Relaxed crystal structures

Mn2Pd3Pb (P4/nmm), relaxed in r2SCAN:
{"group": "P4/nmm", "origin": 1, "cell": {"a": 3.996, "c": 13.377}, "sites": [["Pd", "2a", 0, 0, 0], ["Pd", "4f", 0, 0, 0.2697], ["Mn", "2c", 0, 0.5, 0.1355], ["Mn", "2c", 0, 0.5, 0.8612], ["Pb", "2c", 0, 0.5, 0.4214]]}

Ti2Mn2Pd3Bi (P4/nmm), relaxed in r2SCAN:
{"group": "P4/nmm", "origin": 1, "cell": {"a": 4.071, "c": 17.915}, "sites": [["Pd", "2c", 0, 0.5, 0.0001], ["Mn", "4f", 0, 0, 0.1001], ["Pd", "2c", 0, 0.5, 0.1998], ["Pd", "2c", 0, 0.5, 0.796], ["Ti", "4f", 0, 0, 0.3049], ["Bi", "2c", 0, 0.5, 0.4197]]}

MnPd2Cd (P2/m), relaxed in r2SCAN:
{"group": "P2/m", "cell": {"a": 4.701, "b": 2.948, "c": 9.353, "beta": 101.26}, "sites": [["Mn", "2m", 0.2384, 0, 0.1191], ["Cd", "2m", 0.7408, 0, 0.3757], ["Pd", "2n", 0.7412, 0.5, 0.1179], ["Pd", "2n", 0.2389, 0.5, 0.3609]]}

Mn2Pd5Pb (C2/m), relaxed in r2SCAN:
{"group": "C2/m", "cell": {"a": 9.603, "b": 5.751, "c": 9.607, "beta": 106.02}, "sites": [["Mn", "4i", 0.8845, 0, 0.1241], ["Mn", "4i", 0.3713, 0, 0.1173], ["Pd", "8j", 0.129, 0.2494, 0.1145], ["Pb", "4i", 0.6368, 0, 0.3816], ["Pd", "4i", 0.1269, 0, 0.3674], ["Pd", "8j", 0.8806, 0.2485, 0.3601]]}

Mn3Pd6Bi (C2/m), relaxed in r2SCAN:
{"group": "C2/m", "cell": {"a": 9.488, "b": 5.762, "c": 12.931, "beta": 115.97}, "sites": [["Bi", "4i", 0.8799, 0, 0.0946], ["Pd", "4i", 0.3942, 0, 0.1107], ["Pd", "8j", 0.1436, 0.2516, 0.1186], ["Mn", "4i", 0.6908, 0, 0.3075], ["Mn", "4i", 0.201, 0, 0.3105], ["Pd", "8j", 0.9467, 0.2499, 0.3128], ["Mn", "2c", 0, 0, 0.5], ["Mn", "2d", 0, 0.5, 0.5], ["Pd", "4f", 0.25, 0.25, 0.5]]}

Mn3Pd6Bi (P21/m), relaxed in r2SCAN:
{"group": "P2_1/m", "cell": {"a": 4.726, "b": 5.764, "c": 12.277, "beta": 107.96}, "sites": [["Bi", "2e", 0.8927, 0.25, 0.0888], ["Pd", "2e", 0.9116, 0.75, 0.11], ["Pd", "4f", 0.4257, 0.0008, 0.1223], ["Mn", "2e", 0.4646, 0.25, 0.3125], ["Mn", "2e", 0.4496, 0.75, 0.3059], ["Pd", "4f", 0.9617, -0.0003, 0.3136], ["Mn", "2e", 0.0033, 0.25, 0.5006], ["Pd", "2d", 0.5, 0, 0.5]]}

Mn3Pd6Bi (C2/m), relaxed in r2SCAN:
{"group": "C2/m", "cell": {"a": 9.479, "b": 5.757, "c": 11.738, "beta": 95.42}, "sites": [["Bi", "4i", 0.3389, 0, 0.091], ["Pd", "4i", 0.8377, 0, 0.1128], ["Pd", "8j", 0.0879, 0.2449, 0.1211], ["Mn", "4i", 0.6754, 0, 0.306], ["Mn", "4i", 0.1675, 0, 0.3118], ["Pd", "8j", 0.4223, 0.2495, 0.3143], ["Mn", "2c", 0, 0, 0.5], ["Mn", "2d", 0, 0.5, 0.5], ["Pd", "4f", 0.25, 0.25, 0.5]]}

Mn3Pd5CuPb (C2/m), relaxed in r2SCAN:
{"group": "C2/m", "cell": {"a": 9.348, "b": 5.733, "c": 12.726, "beta": 115.34}, "sites": [["Pb", "4i", 0.8772, 0, 0.0917], ["Cu", "4i", 0.4003, 0, 0.1169], ["Pd", "8j", 0.1397, 0.2519, 0.113], ["Mn", "4i", 0.6957, 0, 0.3062], ["Mn", "4i", 0.2016, 0, 0.3082], ["Pd", "8j", 0.9483, 0.2514, 0.3075], ["Mn", "2c", 0, 0, 0.5], ["Mn", "2d", 0, 0.5, 0.5], ["Pd", "4f", 0.25, 0.25, 0.5]]}

Mn3Pd5CuPb (P4/mmm), relaxed in r2SCAN:
{"group": "P4/mmm", "cell": {"a": 4.036, "c": 18.835}, "sites": [["Mn", "1a", 0, 0, 0], ["Mn", "1c", 0.5, 0.5, 0], ["Pd", "4i", 0, 0.5, 0.0956], ["Pb", "2g", 0, 0, 0.202], ["Cu", "2h", 0.5, 0.5, 0.2014], ["Pd", "4i", 0, 0.5, 0.3085], ["Mn", "2g", 0, 0, 0.4041], ["Mn", "2h", 0.5, 0.5, 0.4029], ["Pd", "2e", 0, 0.5, 0.5]]}

Mn3Pd5CuPb (Pmm2), relaxed in r2SCAN:
{"group": "Pmm2", "cell": {"a": 2.96, "b": 3.446, "c": 15.338}, "sites": [["Mn", "1a", 0, 0, 0], ["Mn", "1a", 0, 0, 0.1922], ["Mn", "1a", 0, 0, 0.5527], ["Pd", "1d", 0.5, 0.5, 0.0949], ["Pd", "1d", 0.5, 0.5, 0.2823], ["Pd", "1d", 0.5, 0.5, 0.4613], ["Pd", "1d", 0.5, 0.5, 0.6489], ["Pd", "1d", 0.5, 0.5, 0.9071], ["Cu", "1a", 0, 0, 0.3722], ["Pb", "1a", 0, 0, 0.777]]}

Mn2Pd3Pb (Pmmm), relaxed in r2SCAN:
{"group": "Pmmm", "cell": {"a": 3.035, "b": 3.433, "c": 9.66}, "sites": [["Pb", "1a", 0, 0, 0], ["Mn", "2q", 0, 0, 0.3491], ["Pd", "2t", 0.5, 0.5, 0.2037], ["Pd", "1h", 0.5, 0.5, 0.5]]}

Mn3Pd6Pb (C2/m), relaxed in r2SCAN:
{"group": "C2/m", "cell": {"a": 9.514, "b": 5.748, "c": 12.748, "beta": 115.71}, "sites": [["Pb", "4i", 0.8849, 0, 0.0945], ["Pd", "4i", 0.3982, 0, 0.1069], ["Pd", "8j", 0.1466, 0.2512, 0.114], ["Mn", "4i", 0.6917, 0, 0.3044], ["Mn", "4i", 0.2022, 0, 0.308], ["Pd", "8j", 0.9479, 0.2506, 0.3107], ["Mn", "2c", 0, 0, 0.5], ["Mn", "2d", 0, 0.5, 0.5], ["Pd", "4f", 0.25, 0.25, 0.5]]}

Mn3Pd6Sn (C2/m), relaxed in r2SCAN:
{"group": "C2/m", "cell": {"a": 9.442, "b": 5.706, "c": 12.614, "beta": 115.62}, "sites": [["Sn", "4i", 0.8844, 0, 0.097], ["Pd", "4i", 0.3916, 0, 0.1008], ["Pd", "8j", 0.1421, 0.2493, 0.1094], ["Mn", "4i", 0.692, 0, 0.3021], ["Mn", "4i", 0.2014, 0, 0.3058], ["Pd", "8j", 0.9476, 0.2496, 0.3067], ["Mn", "2c", 0, 0, 0.5], ["Mn", "2d", 0, 0.5, 0.5], ["Pd", "4f", 0.25, 0.25, 0.5]]}

Mn3Pd6Pb (P4/mmm), relaxed in r2SCAN:
{"group": "P4/mmm", "cell": {"a": 4.046, "c": 19.069}, "sites": [["Mn", "1a", 0, 0, 0], ["Mn", "1c", 0.5, 0.5, 0], ["Pd", "4i", 0, 0.5, 0.0943], ["Mn", "2g", 0, 0, 0.1894], ["Mn", "2h", 0.5, 0.5, 0.1902], ["Pd", "4i", 0, 0.5, 0.2812], ["Pb", "2g", 0, 0, 0.392], ["Pd", "2h", 0.5, 0.5, 0.3929], ["Pd", "2e", 0, 0.5, 0.5]]}
